Relaxed structures from a DFT study of gaseous NHSiMe3; name: trimethylsilylaminyl radical

They can include metastable forms and fragments. An ion may have rearranged or come apart. Learned potentials proposed many of the starting structures.

The neutral form of the molecule with SMILES C[Si](C)(C)[NH] (3 C, 10 H, 1 N and 1 Si atoms, doublet), relaxed in ωB97X-D3(BJ):
15
pbc="F F F"
C 1.725 0.303 -0.26
Si -0.048 0.052 0.289
C -0.68 -1.614 -0.291
C -1.128 1.424 -0.365
N -0.144 0.09 2.054
H 1.783 0.323 -1.361
H 2.378 -0.51 0.097
H 2.13 1.256 0.115
H -0.685 -1.653 -1.393
H -1.709 -1.794 0.057
H -0.045 -2.436 0.074
H -2.169 1.294 -0.03
H -1.123 1.445 -1.467
H -0.779 2.404 -0.004
H 0.494 -0.584 2.488

The cation of the molecule with SMILES C[Si](C)(C)[NH] (3 C, 10 H, 1 N and 1 Si atoms, charge +1, singlet), relaxed in ωB97X-D3(BJ):
15
pbc="F F F"
C 2.087 0.983 0.25
Si 0.405 0.349 -0.065
C -1.367 -1.713 0.618
C -0.774 1.158 -1.204
N -0.071 -1.021 0.715
H 2.644 1.038 -0.701
H 2.647 0.356 0.958
H 2.025 2.01 0.648
H -2.025 -1.178 -0.08
H -1.854 -1.747 1.603
H -1.223 -2.738 0.248
H -1.71 1.413 -0.68
H -1.028 0.482 -2.038
H -0.339 2.079 -1.619
H 0.582 -1.47 1.346

The anion of the molecule with SMILES C[Si](C)(C)[NH] (3 C, 10 H, 1 N and 1 Si atoms, charge -1, singlet), relaxed in ωB97X-D3(BJ):
15
pbc="F F F"
C 1.668 0.355 -0.34
Si -0.043 0.07 0.489
C -0.543 -1.633 -0.249
C -1.19 1.306 -0.393
N -0.157 0.271 2.13
H 1.631 0.248 -1.44
H 2.406 -0.371 0.048
H 2.042 1.366 -0.1
H -0.482 -1.653 -1.353
H -1.576 -1.887 0.047
H 0.117 -2.428 0.142
H -2.233 1.149 -0.069
H -1.146 1.205 -1.493
H -0.909 2.339 -0.125
H 0.417 -0.338 2.706

The neutral form of the molecule with SMILES C[Si](C)=N (2 C, 7 H, 1 N and 1 Si atoms, singlet), relaxed in ωB97X-D3(BJ):
11
pbc="F F F"
C -1.273 -0.928 0.139
Si -0.113 0.509 -0.128
C 1.661 0.018 0.1
N -0.449 2.019 -0.503
H -1.149 -1.332 1.148
H -2.313 -0.632 0.004
H -1.043 -1.736 -0.562
H 1.829 -0.368 1.109
H 2.308 0.88 -0.065
H 1.937 -0.776 -0.6
H -1.395 2.347 -0.641

The cation of the molecule with SMILES C[Si](C)=N (2 C, 7 H, 1 N and 1 Si atoms, charge +1, doublet), relaxed in ωB97X-D3(BJ):
11
pbc="F F F"
C -1.367 -0.965 0.301
Si -0.106 0.3 -0.08
C 1.7 0.03 -0.046
N -0.634 1.785 -0.48
H -1.19 -1.354 1.31
H -2.379 -0.564 0.237
H -1.259 -1.799 -0.401
H 1.992 -0.304 0.955
H 2.251 0.935 -0.304
H 1.955 -0.767 -0.752
H -0.961 2.703 -0.74

The anion of the molecule with SMILES C[Si](C)=N (2 C, 7 H, 1 N and 1 Si atoms, charge -1, doublet), relaxed in ωB97X-D3(BJ):
11
pbc="F F F"
C -1.298 -0.969 0.198
Si -0.288 0.644 0.363
C 1.534 0.045 0.163
N -0.856 1.774 -0.714
H -1.01 -1.708 0.954
H -2.366 -0.759 0.304
H -1.135 -1.407 -0.797
H 1.797 -0.698 0.924
H 2.233 0.883 0.249
H 1.667 -0.409 -0.83
H -0.277 2.603 -0.816
